Relaxed point defects in SrNbO3 (Pnma)

Each is one defect in a periodic cell, named by the atoms that it adds and removes. Nearby atoms may have rearranged, and its site needn't be the most stable one. Unless it was free, the lattice is the bulk crystal's, which may come from another functional.

One interstitial He atom (HeNb16O48Sr16, net moment 0.1 μB), relaxed in r2SCAN with the lattice free:
81
Lattice="-11.3844 0 0.0051 5.6896 -8.1087 5.6874 -0.0103 -16.2174 22.7599" pbc="T T T"
Sr -5.726 -2.013 2.818
O -2.947 -2.03 2.831
Nb -8.544 -4.051 2.853
O -6.962 -4.176 4.109
O -1.264 -3.97 4.092
O -9.802 -4.053 4.433
O -4.111 -4.103 4.43
O -0.04 -6.085 5.514
Sr -2.889 -6.085 5.648
Sr 2.825 -6.085 5.692
Nb -5.703 -4.054 5.685
Nb -0.015 -4.063 5.682
O -5.653 -6.085 5.817
O -1.634 -8.189 6.907
O 4.101 -8.165 6.94
O -4.448 -8.25 7.273
O 1.247 -8.016 7.271
He -1.204 -6.085 7.354
Nb -2.862 -8.107 8.525
Nb 2.857 -8.125 8.525
Sr -5.695 -6.085 8.538
O -3.068 -6.085 8.468
Sr -5.7 -10.14 8.558
O -2.762 -10.137 8.63
O -6.957 -8.191 9.8
O -1.274 -7.971 9.786
O -4.114 -8.115 10.123
O -9.799 -8.047 10.129
O -0.052 -10.139 11.239
O -5.634 -10.142 11.436
Sr -2.87 -10.139 11.37
Sr 2.812 -10.135 11.368
Nb -5.694 -8.118 11.381
Nb -0.015 -8.125 11.393
O -1.594 -12.113 12.633
O 4.056 -12.089 12.595
O -4.448 -12.262 12.964
O 1.242 -12.027 12.96
O -2.742 -14.193 14.235
Nb -2.838 -12.153 14.218
Nb 2.828 -12.17 14.212
Sr -5.731 -10.156 14.198
O -2.953 -10.139 14.211
Sr -5.359 -14.193 14.556
O -6.969 -12.308 15.478
O -1.268 -12.087 15.487
O -9.808 -12.163 15.815
O -4.109 -12.231 15.816
O -0.065 -14.193 17.022
Sr 2.857 -14.193 17.035
Sr -2.791 -14.193 17.129
O -5.661 -14.193 17.206
O 4.09 -16.272 18.324
O -1.592 -16.236 18.335
O -4.437 -16.346 18.653
O 1.25 -16.152 18.652
O -2.945 -14.193 19.83
Sr -5.705 -18.246 19.938
Nb -2.86 -16.226 19.92
Nb 2.831 -16.224 19.907
Sr 0.002 -14.193 19.904
O -2.768 -18.25 20.01
O -6.963 -16.308 21.164
O -1.277 -16.101 21.177
O -9.811 -16.175 21.503
O -4.117 -16.225 21.501
O -0.057 -18.248 22.619
Sr 2.807 -18.252 22.748
Nb -5.7 -20.268 22.761
Nb -0.02 -20.262 22.772
O -5.639 -18.245 22.816
Sr -2.875 -18.248 22.75
Nb -5.715 -16.214 22.755
Nb -0.018 -16.224 22.753
O 4.098 -20.259 24.022
O -1.604 -20.224 24.017
O -4.445 -20.343 24.345
O 1.252 -20.149 24.341
O -2.774 -22.302 25.616
Sr -0.009 -22.302 25.611
Nb -2.864 -20.271 25.599

One interstitial N atom (NNb16O48Sr16), relaxed in r2SCAN with the lattice free:
81
Lattice="-11.4074 -0.0009 0.0409 -5.6826 8.0566 -5.6875 -22.8159 -16.1139 0.0846" pbc="T T T"
Nb -22.804 -4.035 -5.619
O -28.492 -2.022 -5.595
O -17.022 2.026 -5.622
O -28.356 -6.049 -5.471
O -34.068 -6.049 -5.417
Nb -28.253 -4.028 -5.39
O -22.667 2.006 -5.444
N -26.321 -3.975 -4.952
O -30.125 -4.059 -4.376
O -21.33 -0.242 -4.259
O -15.628 -0.004 -4.279
O -15.657 4.122 -4.251
O -12.803 4.086 -4.267
O -9.947 4.272 -4.28
O -32.737 -8.3 -4.219
O -27.037 -8.241 -4.235
O -35.601 -8.113 -4.155
O -21.352 -3.792 -4.235
O -24.173 -0.064 -4.167
O -18.493 0.015 -4.221
O -18.509 4.027 -4.224
O -29.882 -8.068 -4.147
O -23.987 -3.998 -4.019
O -16.525 -3.978 -3.38
O -20.108 -6.051 -2.957
Nb -25.882 -4.029 -3.018
O -8.689 2.009 -3.009
O -25.765 -6.049 -2.95
O -14.248 2.025 -2.923
Sr -28.483 -10.123 -2.794
Nb -31.371 -8.069 -2.777
Nb -25.653 -8.069 -2.784
Sr -22.879 -5.955 -2.773
Nb -19.925 -4.037 -2.828
Sr -22.855 -2.102 -2.778
O -14.308 -2.021 -2.788
Sr -17.131 -1.792 -2.78
Nb -19.958 -0.006 -2.823
Nb -14.235 0.011 -2.821
Sr -17.078 2.063 -2.831
Sr -11.411 2.089 -2.756
Nb -8.563 4.022 -2.827
Nb -37.028 -12.085 -2.718
Sr -22.804 -10.168 -2.718
O -25.603 -10.081 -2.661
Sr -28.554 -6.173 -2.718
O -19.78 -2.024 -2.651
O -31.195 -10.082 -2.598
O -32.978 -12.108 -1.56
O -24.205 -12.183 -1.351
O -27.09 -12.139 -1.351
O -21.42 -8.07 -1.413
O -27.12 -8.017 -1.384
O -18.54 -4.272 -1.365
O -12.831 -4.125 -1.425
O -21.367 -4.024 -1.38
O -9.99 -0.002 -1.439
O -15.69 0.065 -1.416
O -12.848 0.097 -1.364
O -7.11 0.19 -1.43
O -29.939 -12.319 -1.332
O -24.261 -7.961 -1.337
O -18.581 -7.846 -1.322
O -15.492 -4.113 -1.186
O -17.231 -10.081 -0.153
O -5.81 -2.025 -0.201
Sr -14.249 -2.132 -0.056
O -11.483 -2.024 -0.064
Sr -19.895 -9.884 0
Sr -14.237 -5.979 -0.028
Sr -8.568 -5.992 0.027
Nb -17.078 -4.037 0.022
Nb -11.422 -4.027 -0.008
Sr -8.542 -2.065 0.011
Nb -11.397 -0.012 0.026
Nb -5.675 -0.006 0.013
Sr -31.333 -14.229 0.061
Sr -25.598 -14.022 0.061
Sr -25.58 -10.179 0.066
Nb -17.088 -8.067 0.06
Nb -22.809 -8.046 0.054

One interstitial B atom (BNb16O48Sr16, net moment 0.1 μB), relaxed in r2SCAN with the lattice free:
81
Lattice="-11.37 0.0043 -0.0117 5.6824 -8.1636 -5.6929 22.7464 -16.3256 0.0147" pbc="T T T"
O 17.101 -18.328 -5.651
Sr 8.563 -14.219 -5.665
Nb 5.689 -12.2 -5.687
O 5.729 -10.168 -5.652
Nb -0.089 -8.297 -5.628
B 22.699 -22.416 -5.496
O 11.407 -14.242 -5.524
O -0.924 -6.768 -4.646
O 4.099 -12.198 -4.468
O 15.52 -20.37 -4.426
O 21.192 -20.215 -4.435
O 12.923 -16.387 -4.399
O 7.23 -16.248 -4.392
O 9.812 -12.117 -4.44
O 1.496 -8.381 -4.363
O -4.126 -8.08 -4.425
O 10.061 -16.355 -4.19
O 15.757 -16.262 -4.169
O -1.422 -9.045 -4.176
O 4.371 -8.078 -4.199
O 18.362 -20.455 -4.15
O 12.706 -20.012 -4.114
O 6.966 -12.274 -4.128
O 12.663 -12.105 -4.142
O 2.701 -6.065 -3.026
Nb 19.93 -20.415 -2.873
Nb 14.243 -20.34 -2.878
Sr 11.333 -18.283 -2.882
Sr 17.094 -18.325 -2.891
Nb 8.521 -16.306 -2.852
O 8.653 -14.258 -2.898
Sr 11.38 -14.25 -2.864
O 14.168 -14.241 -2.873
Nb 2.879 -12.174 -2.878
Nb 8.536 -12.203 -2.851
Sr 5.676 -10.14 -2.864
Nb -2.781 -8.183 -2.918
Nb 2.842 -8.103 -2.883
Sr -5.627 -6.111 -2.881
O -2.744 -6.122 -2.868
O 19.825 -18.36 -2.839
O 14.388 -18.323 -2.761
Nb 14.239 -16.302 -2.848
Sr 0.12 -10.205 -2.753
O 2.945 -10.131 -2.8
Sr 17.061 -14.295 -2.739
O 8.239 -10.205 -2.651
Sr 0.123 -5.903 -2.715
O 4.456 -12.162 -1.688
O 12.673 -16.326 -1.578
O 18.391 -16.278 -1.553
O 10.117 -12.148 -1.59
O -6.962 -4.238 -1.591
O -1.26 -3.977 -1.588
O 1.361 -8.115 -1.523
O 7.059 -7.97 -1.549
O 9.899 -8.196 -1.365
O 4.185 -7.906 -1.366
O 21.224 -16.364 -1.327
O 15.496 -16.294 -1.289
O 7.309 -12.345 -1.265
O 12.962 -12.152 -1.3
O -4.091 -4.24 -1.314
O 1.584 -4.055 -1.293
O -5.509 -2.121 -0.388
O 5.628 -10.04 -0.229
O 11.38 -14.244 -0.092
Sr 14.166 -14.155 -0.067
Sr -2.822 -6.149 -0.054
O -0.026 -6.078 -0.051
Sr -2.889 -2.057 -0.076
Sr -8.571 -2.022 -0.064
Nb 11.391 -16.286 -0.022
Sr 19.859 -14.365 -0.023
Nb 5.751 -12.188 -0.047
Nb 11.383 -12.206 -0.016
Sr 8.502 -10.194 -0.029
Sr 2.926 -10.119 -0.024
Nb 0.021 -8.115 -0.018
Nb 5.714 -8.092 -0.033
Nb -5.666 -4.072 -0.035

One interstitial H atom (HNb16O48Sr16, net moment 0.1 μB), relaxed in r2SCAN with the lattice free:
81
Lattice="5.6683 8.0108 -5.6617 -5.7289 8.0682 -5.6414 0.0402 -16.0126 22.6997" pbc="T T T"
Sr -0.098 14.054 -8.485
O -1.341 11.97 -7.169
Sr 2.794 10.047 -5.663
Sr -2.86 10.076 -5.633
O 0.068 10.082 -5.569
O -4.203 7.87 -4.329
O 1.491 7.923 -4.336
O -1.355 8.093 -4.134
Nb 2.836 4.025 -2.823
Sr -0.01 6.04 -2.818
O 2.953 6.043 -2.76
Nb -2.883 8.03 -2.796
Sr -0.037 10.064 -2.816
O -2.606 6.032 -2.75
O -1.302 3.854 -1.536
O 1.314 8.032 -1.474
O -4.156 4.082 -1.279
O 1.549 4.095 -1.27
O -0.188 6.063 -0.066
Nb -0.009 4.051 0.01
O 0.175 2.02 0.079
O -1.57 3.989 1.31
O 4.121 3.986 1.327
O -1.337 0.068 1.48
O 1.262 4.204 1.585
Sr -0.055 2.093 2.736
Nb -2.837 0.05 2.843
O 2.659 1.967 2.752
O -3.002 2.065 2.781
Nb 2.802 4.005 2.892
O 1.386 -0.544 4.135
O -1.317 3.94 4.165
O -1.46 0.228 4.304
O 4.176 0.19 4.357
H 0.972 1.446 4.706
Nb 0.082 0.165 5.607
Nb 0.005 -3.975 5.685
O -0.136 -1.964 5.674
Sr 2.821 -1.988 5.655
Sr -2.761 -1.924 5.706
Nb -5.691 0.067 5.701
Sr -2.834 2.078 5.715
O -0.355 2.121 6.202
O -4.178 -0.119 7.025
O 1.566 0.014 6.97
O 1.308 -3.865 7.22
O -1.334 -0.062 7.197
Nb 2.857 -3.986 8.507
O 2.974 -1.971 8.548
Sr -0.03 -1.941 8.465
Nb -2.843 0.051 8.529
O -2.769 -1.967 8.701
O -1.301 -4.161 9.83
O 1.316 0 9.846
O -4.163 -4.024 10.135
O 1.564 -3.927 10.063
O -0.163 -1.947 11.265
Sr -2.718 -5.935 11.407
Nb 0.014 -3.955 11.36
Nb 5.674 -4.005 11.388
Nb -0.009 0.06 11.377
O 0.165 -5.98 11.459
O 4.102 -3.817 12.639
O -1.541 -3.968 12.68
O -1.269 -7.929 12.886
O 1.298 -3.784 12.921
O 2.769 -5.975 14.042
Sr 0.04 -9.973 14.19
Nb -2.821 -7.959 14.185
Sr 0.034 -5.952 14.21
O -2.935 -5.935 14.186
Sr -5.679 -5.983 14.273
O 1.359 -7.946 15.501
O -1.502 -7.852 15.723
O 4.202 -7.823 15.691
O -0.021 -9.989 16.905
Sr -2.816 -9.954 17.023
Sr 2.851 -10.007 17.024
Nb 0.023 -7.961 17.035
O 1.322 -11.871 18.585
Nb -2.804 -11.961 19.862

One interstitial F atom (FNb16O48Sr16, net moment 0.2 μB), relaxed in r2SCAN with the lattice free:
81
Lattice="-11.4072 0.0035 0.041 -5.6854 8.0617 -5.6805 -22.8093 -16.1163 0.0767" pbc="T T T"
Sr -25.657 -6.081 -5.593
Nb -28.507 -4.042 -5.594
Nb -22.788 -4.023 -5.591
Nb -22.793 0.002 -5.588
Nb -17.088 4.033 -5.629
Nb -11.38 4.022 -5.636
Sr -14.269 6.068 -5.614
O -28.488 -6.062 -5.479
O -33.994 -6.035 -5.476
Nb -16.982 0.003 -5.531
O -22.578 2.015 -5.506
O -17.002 2.026 -5.413
O -15.026 -0.065 -4.857
O -18.718 -0.055 -4.442
O -12.881 3.947 -4.284
O -7.159 4.111 -4.274
O -27.085 -8.185 -4.164
O -29.938 -8.14 -4.173
O -24.229 -7.992 -4.223
O -24.27 -4.113 -4.218
O -29.996 -3.961 -4.225
O -21.38 -0.237 -4.176
O -15.725 4.249 -4.158
O -10.035 4.256 -4.169
O -32.794 -8.295 -4.148
O -27.135 -4.012 -4.114
O -21.435 -3.802 -4.126
O -12.645 0.093 -4.065
F -16.609 -0.052 -3.274
O -20.058 -6.047 -2.99
O -8.644 2.019 -3.017
Nb -14.352 0.003 -2.9
O -14.471 2.026 -2.881
Nb -25.656 -12.087 -2.759
Nb -19.976 -8.06 -2.776
Sr -28.491 -6.113 -2.758
O -25.771 -6.062 -2.761
Sr -22.796 -6.076 -2.766
Nb -19.969 -4.036 -2.781
Nb -14.248 -4.046 -2.783
O -14.208 -2.024 -2.834
Sr -11.453 -1.934 -2.813
Nb -19.924 0.003 -2.794
Sr -11.396 1.982 -2.808
Sr -5.742 2.21 -2.775
Nb -31.38 -12.081 -2.74
O -25.481 -10.073 -2.711
Sr -28.522 -10.031 -2.727
Sr -22.792 -9.992 -2.708
Nb -25.623 -8.067 -2.747
Sr -17.171 -2.282 -2.712
O -19.817 -2.017 -2.568
O -31.268 -10.067 -2.533
O -21.54 -7.965 -1.516
O -24.194 -12.217 -1.386
O -18.45 -4.263 -1.433
O -12.775 -4.159 -1.411
O -12.821 0.112 -1.448
O -9.938 0.066 -1.375
O -7.092 0.238 -1.425
O -29.922 -12.265 -1.328
O -21.346 -12.174 -1.298
O -27.052 -12.005 -1.281
O -27.077 -8.14 -1.311
O -24.157 -7.946 -1.341
O -18.54 -7.848 -1.344
O -9.913 -4.115 -1.322
O -15.617 -3.964 -1.294
O -4.034 -0.059 -1.206
O -11.451 -2.014 -0.124
O -5.908 -2.02 -0.107
Sr -25.633 -14.167 0.03
O -22.77 -10.082 0.047
O -17.31 -10.071 -0.022
Sr -14.231 -10.043 0.046
Sr -14.192 -6.109 0.028
Sr -19.924 -6.003 0.041
Sr -14.249 -1.981 0.033
Nb -11.415 -0.009 0.018
Nb -5.681 -0.001 0
Sr -19.941 -10.227 0.058

One interstitial Cl atom (ClNb16O48Sr16, net moment 0.2 μB), relaxed in r2SCAN with the lattice free:
81
Lattice="-0.1039 -0.0028 11.4708 -5.69 -8.0377 -5.6815 -0.1842 -16.1005 22.9455" pbc="T T T"
O -4.297 -8.116 -1.128
Sr -2.99 -5.976 0.079
O -1.485 -3.996 1.478
O -4.514 -8.049 1.691
O -2.998 -5.997 2.903
Nb -2.919 -8.014 2.957
Sr -0.106 -2.058 3.007
Sr -5.68 -13.954 3.081
O -4.358 -12.064 4.407
O -1.514 -4.099 4.354
O -4.186 -7.995 4.571
Sr -3.177 -5.733 5.645
Sr -3.12 -10.068 5.794
Nb -0.098 -4.104 5.781
O -0.214 -2.03 5.821
O -5.66 -14.056 5.971
Cl -1.634 -7.521 7.033
O -1.554 -4.17 7.212
O -4.414 -11.835 7.272
O -4.591 -8.274 7.445
O -3.291 -6.045 8.649
Sr -0.119 -2.001 8.618
Nb -2.964 -12.05 8.654
Sr -5.786 -14.118 8.762
O -2.822 -10.061 8.839
Nb -3.136 -8.052 8.846
O -4.428 -11.97 10.122
O -1.529 -7.808 10.051
O -1.558 -4.226 10.09
O -0.229 -1.998 11.338
Nb -5.649 -16.396 11.369
O -5.624 -14.108 11.435
Sr -3.007 -14.069 11.528
Nb -0.155 -8.011 11.511
Nb -0.134 -4.02 11.529
Sr -3.084 -10.091 11.574
O -1.617 -12.056 12.939
O -1.706 -8.004 12.85
O -4.459 -16.301 12.99
O -4.495 -12.026 13.01
Sr -0.285 -10.074 14.144
Nb -3.01 -16.085 14.387
O -3.076 -14.068 14.366
Nb -3.039 -12.041 14.407
O -3.065 -10.032 14.393
O -1.361 -8.132 15.602
O -4.509 -20.042 15.822
O -1.581 -11.986 15.802
O -4.424 -16.094 15.902
Nb -0.147 -11.798 17.202
Sr -3.036 -18.05 17.296
Sr -2.951 -14.014 17.292
O -5.801 -22.099 17.455
O -0.92 -9.994 17.915
O -1.76 -16.05 18.569
O -4.5 -19.913 18.705
O -1.644 -12.26 18.689
O -4.588 -16.286 18.805
O -3.235 -14.069 19.993
Sr -0.233 -14.002 19.988
Nb -3.034 -16.104 20.116
Nb -3.095 -20.167 20.156
O -2.859 -18.126 20.215
Sr -0.178 -10.047 20.214
O -1.464 -15.91 21.412
O -1.668 -12.271 21.55
O -4.521 -20.405 21.617
O -4.268 -15.882 21.653
O -5.107 -18.144 22.109
O -0.425 -10.036 22.867
Sr -2.902 -18.116 23.024
Nb -0.197 -16.067 23.002
Nb -0.275 -12.054 22.972
O -1.768 -16.072 24.318
O -4.542 -19.9 24.434
Nb -3.121 -20.075 25.855
Sr -0.281 -14.024 25.937
O -2.995 -18.083 25.972
O -1.612 -16.002 27.217
Nb -0.31 -16.066 28.767
O -0.267 -14.028 28.788
